Relaxed structures: P21/m MoTe2(001) on P63/m LaBr3(10-11)

6 cells of MoTe2(001) on 2 of LaBr3(10-11), with [1-20] along [11-2-3]; the film is strained by +3.9% and −4.7% in the plane and +0.7% along its normal. The learned potential PET-MAD placed the film on the substrate, for up to three pairs of terminations. DFT then relaxed up to 6 Å on each side of the interface, with the rest of the substrate held and the rest of the film rigid, and the same atoms of each slab alone.

The interface (60 Br, 20 La, 24 Mo and 48 Te atoms), relaxed in r2SCAN+rVV10:
152
Lattice="-3.9865 8.2501 0 -11.9596 -8.2501 0 0 0 46.08" pbc="T T F"
Br -9.812 -3.794 6.913
Br -5.825 4.457 6.913
Br -11.464 -7.519 7.027
Br -7.477 0.732 7.027
Br -13.119 -2.573 7.592
Br -5.146 -2.573 7.592
La -7.95 -2.03 8.432
La -3.964 6.221 8.432
La -11.934 -5.146 8.879
La -7.948 3.104 8.879
Br -11.088 3.247 9.13
Br -3.115 3.247 9.13
Br -9.268 0.307 9.927
Br -1.295 0.307 9.927
Br -10.115 -3.136 10.379
Br -6.128 5.114 10.379
Br -9.892 -6.72 10.607
Br -5.905 1.53 10.607
Br -14.634 -1.962 11.15
Br -6.661 -1.962 11.15
Br -12.802 -4.921 11.874
Br -8.816 3.329 11.874
La -7.972 -4.633 12.078
La -3.985 3.618 12.078
La -11.96 -7.778 12.699
La -7.973 0.472 12.699
Br -11.113 0.77 12.894
Br -3.139 0.77 12.894
Br -9.234 -2.192 13.654
Br -5.248 6.058 13.654
Br -10.081 -5.652 14.089
Br -6.095 2.598 14.089
Br -13.838 -0.964 14.457
Br -5.865 -0.964 14.457
Br -6.712 -4.424 14.892
Br -2.725 3.826 14.892
Br -8.82 0.864 15.653
Br -0.847 0.864 15.653
La -11.96 1.163 15.848
La -3.987 1.163 15.848
La -7.973 -1.999 16.478
La -3.986 6.251 16.478
Br -11.113 -1.701 16.673
Br -3.139 -1.701 16.673
Br -9.234 -4.663 17.433
Br -5.248 3.587 17.433
Br -14.068 0.127 17.868
Br -6.095 0.127 17.868
Br -13.838 -3.435 18.236
Br -5.865 -3.435 18.236
Br -10.698 1.355 18.671
Br -2.725 1.355 18.671
Br -8.82 -1.607 19.432
Br -4.833 6.643 19.432
La -11.96 -1.309 19.627
La -3.986 -1.309 19.627
La -7.975 -4.445 20.259
La -3.985 3.81 20.255
Br -11.122 -4.161 20.443
Br -7.133 4.082 20.429
Br -13.278 1.138 21.189
Br -5.314 1.136 21.177
Br -6.074 -2.352 21.695
Br -14.049 -2.344 21.699
Br -9.829 2.305 21.921
Br -1.852 2.318 21.913
Br -10.664 -1.094 22.404
Br -2.67 -1.091 22.379
Br -8.869 -4.038 23.205
Br -4.866 4.206 23.201
La -12 -3.899 23.42
La -7.996 4.335 23.395
La -4.029 1.241 23.883
La -12.008 1.258 23.917
Br -10.845 -6.518 24.643
Br -6.852 1.736 24.663
Br -4.64 -1.519 25.138
Br -12.626 -1.507 25.194
Br -2.156 3.057 25.315
Br -10.136 3.174 25.282
Te -8.464 -5.595 28.287
Te -11.781 -4.197 28.267
Te -2.463 -1.448 28.3
Te -5.803 -0.063 28.307
Te -9.103 1.271 28.289
Te -3.154 5.421 28.285
Te -8.805 -2.162 28.849
Te -11.465 -7.672 28.854
Te -5.48 -3.541 28.876
Te -12.123 -0.777 28.898
Te -2.844 1.949 28.89
Te -6.157 3.336 28.862
Mo -9.927 -4.329 30.214
Mo -13.23 -2.967 30.214
Mo -3.93 -0.225 30.238
Mo -7.25 1.161 30.244
Mo -10.558 2.517 30.213
Mo -4.583 6.657 30.236
Mo -12.493 -5.638 30.446
Mo -6.522 -1.506 30.468
Mo -9.814 -0.142 30.471
Mo -13.178 1.259 30.469
Mo -3.868 3.996 30.468
Mo -7.169 5.365 30.471
Te -7.62 -3.693 31.785
Te -10.943 -2.31 31.801
Te -14.255 -0.929 31.806
Te -1.633 0.446 31.804
Te -4.96 1.818 31.817
Te -8.283 3.193 31.806
Te -10.634 -5.75 32.4
Te -4.646 -1.645 32.41
Te -7.961 -0.272 32.42
Te -11.285 1.115 32.395
Te -1.98 3.862 32.389
Te -5.306 5.236 32.415
Te -9.262 -2.942 35.397
Te -12.585 -1.567 35.397
Te -3.283 1.183 35.397
Te -6.605 2.558 35.397
Te -9.927 3.933 35.397
Te -3.947 8.058 35.397
Te -12.231 -4.977 35.961
Te -6.251 -0.852 35.961
Te -9.573 0.523 35.961
Te -12.895 1.898 35.961
Te -3.593 4.648 35.961
Te -6.915 6.023 35.961
Mo -7.825 -4.188 37.348
Mo -11.147 -2.813 37.348
Mo -14.47 -1.438 37.348
Mo -1.845 -0.063 37.348
Mo -5.168 1.312 37.348
Mo -8.49 2.687 37.348
Mo -11.136 -7.021 37.548
Mo -5.156 -2.897 37.548
Mo -8.478 -1.522 37.548
Mo -11.8 -0.146 37.548
Mo -2.498 2.603 37.548
Mo -5.82 3.979 37.548
Te -10.048 -4.85 38.954
Te -13.37 -3.475 38.954
Te -4.068 -0.725 38.954
Te -7.39 0.65 38.954
Te -10.712 2.025 38.954
Te -4.733 6.15 38.954
Te -7.04 -2.772 39.501
Te -10.362 -1.397 39.501
Te -13.684 -0.022 39.501
Te -1.06 1.353 39.501
Te -4.383 2.728 39.501
Te -7.705 4.103 39.501

The strained slab of P21/m MoTe2(001) alone (24 Mo and 48 Te atoms), relaxed in r2SCAN+rVV10:
72
Lattice="-3.9865 8.2501 0 -11.9596 -8.2501 0 0 0 25.6" pbc="T T F"
Te -8.458 -5.442 7.191
Te -11.781 -4.066 7.188
Te -2.474 -1.313 7.192
Te -5.798 0.062 7.19
Te -9.117 1.435 7.189
Te -3.136 5.556 7.189
Te -11.463 -7.524 7.769
Te -5.483 -3.4 7.772
Te -8.805 -2.024 7.768
Te -12.129 -0.646 7.774
Te -2.826 2.1 7.769
Te -6.146 3.477 7.774
Mo -9.913 -4.198 9.126
Mo -13.224 -2.825 9.128
Mo -3.929 -0.074 9.128
Mo -7.248 1.301 9.127
Mo -10.567 2.67 9.125
Mo -4.585 6.796 9.124
Mo -12.495 -5.492 9.366
Mo -6.513 -1.365 9.366
Mo -9.832 0.009 9.366
Mo -13.163 1.389 9.37
Mo -3.848 4.134 9.369
Mo -7.181 5.515 9.368
Te -7.617 -3.542 10.7
Te -10.937 -2.165 10.707
Te -14.259 -0.792 10.707
Te -1.635 0.581 10.702
Te -4.958 1.959 10.708
Te -8.28 3.335 10.702
Te -10.621 -5.615 11.309
Te -4.641 -1.493 11.307
Te -7.96 -0.12 11.306
Te -11.284 1.255 11.304
Te -1.977 4.007 11.309
Te -5.301 5.384 11.305
Te -11.867 -8.148 14.284
Te -5.887 -4.023 14.284
Te -9.209 -2.648 14.284
Te -12.531 -1.273 14.284
Te -3.229 1.477 14.284
Te -6.551 2.852 14.284
Te -8.855 -6.058 14.849
Te -12.177 -4.683 14.849
Te -2.875 -1.933 14.849
Te -6.197 -0.558 14.849
Te -9.52 0.817 14.849
Te -3.54 4.942 14.849
Mo -7.772 -3.894 16.235
Mo -11.094 -2.519 16.235
Mo -14.416 -1.144 16.235
Mo -1.792 0.231 16.235
Mo -5.114 1.606 16.235
Mo -8.436 2.981 16.235
Mo -11.082 -6.727 16.435
Mo -5.102 -2.602 16.435
Mo -8.424 -1.227 16.435
Mo -11.746 0.148 16.435
Mo -2.445 2.898 16.435
Mo -5.767 4.273 16.435
Te -9.995 -4.555 17.841
Te -13.317 -3.18 17.841
Te -4.015 -0.43 17.841
Te -7.337 0.945 17.841
Te -10.659 2.32 17.841
Te -4.679 6.445 17.841
Te -6.987 -2.477 18.389
Te -10.309 -1.102 18.389
Te -13.631 0.273 18.389
Te -1.007 1.648 18.389
Te -4.329 3.023 18.389
Te -7.651 4.398 18.389

The interface (60 Br, 20 La, 24 Mo and 48 Te atoms), relaxed in r2SCAN+rVV10:
152
Lattice="-3.9865 8.2501 0 -11.9596 -8.2501 0 0 0 46.08" pbc="T T F"
Br -9.812 -3.794 6.909
Br -5.825 4.457 6.909
Br -11.464 -7.519 7.023
Br -7.477 0.732 7.023
Br -13.119 -2.573 7.588
Br -5.146 -2.573 7.588
La -7.95 -2.03 8.428
La -3.964 6.221 8.428
La -11.934 -5.146 8.876
La -7.948 3.104 8.876
Br -11.088 3.247 9.126
Br -3.115 3.247 9.126
Br -9.268 0.307 9.924
Br -1.295 0.307 9.924
Br -10.115 -3.136 10.375
Br -6.128 5.114 10.375
Br -9.892 -6.72 10.603
Br -5.905 1.53 10.603
Br -14.634 -1.962 11.146
Br -6.661 -1.962 11.146
Br -12.802 -4.921 11.87
Br -8.816 3.329 11.87
La -7.972 -4.633 12.074
La -3.985 3.618 12.074
La -11.96 -7.778 12.695
La -7.973 0.472 12.695
Br -11.113 0.77 12.89
Br -3.139 0.77 12.89
Br -9.234 -2.192 13.65
Br -5.248 6.058 13.65
Br -10.081 -5.652 14.085
Br -6.095 2.598 14.085
Br -13.838 -0.964 14.453
Br -5.865 -0.964 14.453
Br -6.712 -4.424 14.888
Br -2.725 3.826 14.888
Br -8.82 0.864 15.649
Br -0.847 0.864 15.649
La -11.96 1.163 15.844
La -3.987 1.163 15.844
La -7.973 -1.999 16.474
La -3.986 6.251 16.474
Br -11.113 -1.701 16.669
Br -3.139 -1.701 16.669
Br -9.234 -4.663 17.429
Br -5.248 3.587 17.429
Br -14.068 0.127 17.864
Br -6.095 0.127 17.864
Br -13.838 -3.435 18.232
Br -5.865 -3.435 18.232
Br -10.698 1.355 18.667
Br -2.725 1.355 18.667
Br -8.82 -1.607 19.428
Br -4.833 6.643 19.428
La -11.96 -1.309 19.623
La -3.986 -1.309 19.623
La -7.973 -4.442 20.251
La -3.99 3.804 20.256
Br -11.121 -4.171 20.424
Br -7.136 4.086 20.436
Br -13.291 1.133 21.17
Br -5.307 1.134 21.183
Br -14.049 -2.357 21.691
Br -6.078 -2.349 21.694
Br -9.828 2.313 21.907
Br -1.86 2.298 21.918
Br -10.644 -1.099 22.376
Br -2.694 -1.099 22.403
Br -8.858 -4.053 23.199
Br -4.883 4.205 23.205
La -11.989 -3.928 23.391
La -8.016 4.342 23.413
La -12.007 1.231 23.875
La -4.043 1.248 23.914
Br -6.869 1.719 24.634
Br -10.842 -6.526 24.66
Br -12.627 -1.532 25.123
Br -4.662 -1.523 25.183
Br -10.134 3.038 25.307
Br -2.168 3.147 25.286
Te -7.203 -2.957 28.291
Te -10.5 -1.584 28.306
Te -13.847 -0.198 28.314
Te -1.199 1.138 28.294
Te -4.544 2.52 28.291
Te -7.861 3.921 28.27
Te -10.207 -5.052 28.872
Te -13.518 -3.676 28.887
Te -4.216 -0.914 28.903
Te -7.548 0.444 28.857
Te -10.887 1.81 28.885
Te -4.887 5.95 28.858
Mo -5.318 -3.1 30.221
Mo -8.636 -1.725 30.242
Mo -11.97 -0.361 30.241
Mo -2.652 2.38 30.22
Mo -6.013 3.784 30.219
Mo -11.307 -7.223 30.251
Mo -8.58 2.478 30.446
Mo -7.914 -4.388 30.469
Mo -11.221 -3.018 30.477
Mo -14.563 -1.642 30.474
Mo -1.911 -0.279 30.476
Mo -5.273 1.122 30.472
Te -12.339 -5.19 31.813
Te -6.347 -1.065 31.812
Te -9.673 0.313 31.81
Te -12.998 1.685 31.817
Te -3.704 4.423 31.79
Te -7.021 5.806 31.813
Te -9.356 -3.153 32.419
Te -12.687 -1.784 32.415
Te -3.384 0.975 32.401
Te -6.721 2.357 32.402
Te -10.019 3.726 32.396
Te -4.046 7.837 32.426
Te -10.751 -6.043 35.389
Te -4.772 -1.918 35.389
Te -8.094 -0.543 35.389
Te -11.416 0.832 35.389
Te -2.114 3.582 35.389
Te -5.436 4.957 35.389
Te -7.746 -3.964 35.953
Te -11.068 -2.589 35.953
Te -14.39 -1.214 35.953
Te -1.766 0.161 35.953
Te -5.088 1.536 35.953
Te -8.41 2.911 35.953
Mo -12.638 -5.921 37.337
Mo -6.658 -1.796 37.337
Mo -9.98 -0.421 37.337
Mo -13.302 0.954 37.337
Mo -4 3.704 37.337
Mo -7.322 5.079 37.337
Mo -9.963 -4.627 37.543
Mo -13.285 -3.252 37.543
Mo -3.983 -0.502 37.543
Mo -7.306 0.873 37.543
Mo -10.628 2.248 37.543
Mo -4.648 6.374 37.543
Te -8.877 -2.462 38.947
Te -12.199 -1.087 38.947
Te -15.521 0.288 38.947
Te -2.897 1.663 38.947
Te -6.219 3.038 38.947
Te -9.541 4.413 38.947
Te -11.849 -4.51 39.495
Te -5.869 -0.385 39.495
Te -9.191 0.99 39.495
Te -12.513 2.365 39.495
Te -3.211 5.115 39.495
Te -6.533 6.49 39.495

The strained slab of P21/m MoTe2(001) alone (24 Mo and 48 Te atoms), relaxed in r2SCAN+rVV10:
72
Lattice="-3.9865 8.2501 0 -11.9596 -8.2501 0 0 0 25.6" pbc="T T F"
Te -7.262 -2.976 7.185
Te -10.586 -1.595 7.187
Te -13.908 -0.221 7.185
Te -1.281 1.153 7.183
Te -4.609 2.525 7.186
Te -7.932 3.902 7.182
Te -10.272 -5.059 7.768
Te -13.595 -3.686 7.766
Te -4.295 -0.933 7.767
Te -7.617 0.439 7.763
Te -10.94 1.814 7.763
Te -4.958 5.939 7.761
Mo -11.373 -7.235 9.123
Mo -5.39 -3.11 9.125
Mo -8.711 -1.739 9.121
Mo -12.041 -0.359 9.124
Mo -2.733 2.385 9.122
Mo -6.066 3.766 9.121
Mo -7.975 -4.401 9.36
Mo -11.307 -3.021 9.359
Mo -14.626 -1.65 9.357
Mo -1.998 -0.277 9.357
Mo -5.329 1.103 9.361
Mo -8.649 2.473 9.357
Te -12.405 -5.199 10.698
Te -6.423 -1.074 10.703
Te -9.746 0.297 10.698
Te -13.069 1.676 10.704
Te -3.768 4.424 10.696
Te -7.087 5.801 10.702
Te -9.431 -3.16 11.298
Te -12.758 -1.788 11.3
Te -3.454 0.96 11.297
Te -6.778 2.34 11.3
Te -10.094 3.713 11.302
Te -4.117 7.835 11.299
Te -10.849 -6.116 14.282
Te -4.869 -1.991 14.282
Te -8.191 -0.616 14.282
Te -11.514 0.759 14.282
Te -2.212 3.509 14.282
Te -5.534 4.884 14.282
Te -7.843 -4.037 14.846
Te -11.166 -2.662 14.846
Te -14.488 -1.286 14.846
Te -1.864 0.088 14.846
Te -5.186 1.464 14.846
Te -8.508 2.838 14.846
Mo -12.735 -5.993 16.23
Mo -6.756 -1.868 16.23
Mo -10.078 -0.493 16.23
Mo -13.4 0.882 16.23
Mo -4.098 3.632 16.23
Mo -7.42 5.007 16.23
Mo -10.061 -4.699 16.436
Mo -13.383 -3.324 16.436
Mo -4.081 -0.574 16.436
Mo -7.403 0.801 16.436
Mo -10.725 2.176 16.436
Mo -4.745 6.301 16.436
Te -8.975 -2.535 17.84
Te -12.297 -1.159 17.84
Te -15.619 0.216 17.84
Te -2.995 1.591 17.84
Te -6.317 2.966 17.84
Te -9.639 4.341 17.84
Te -11.947 -4.582 18.387
Te -5.967 -0.457 18.387
Te -9.289 0.918 18.387
Te -12.611 2.293 18.387
Te -3.309 5.043 18.387
Te -6.631 6.418 18.387
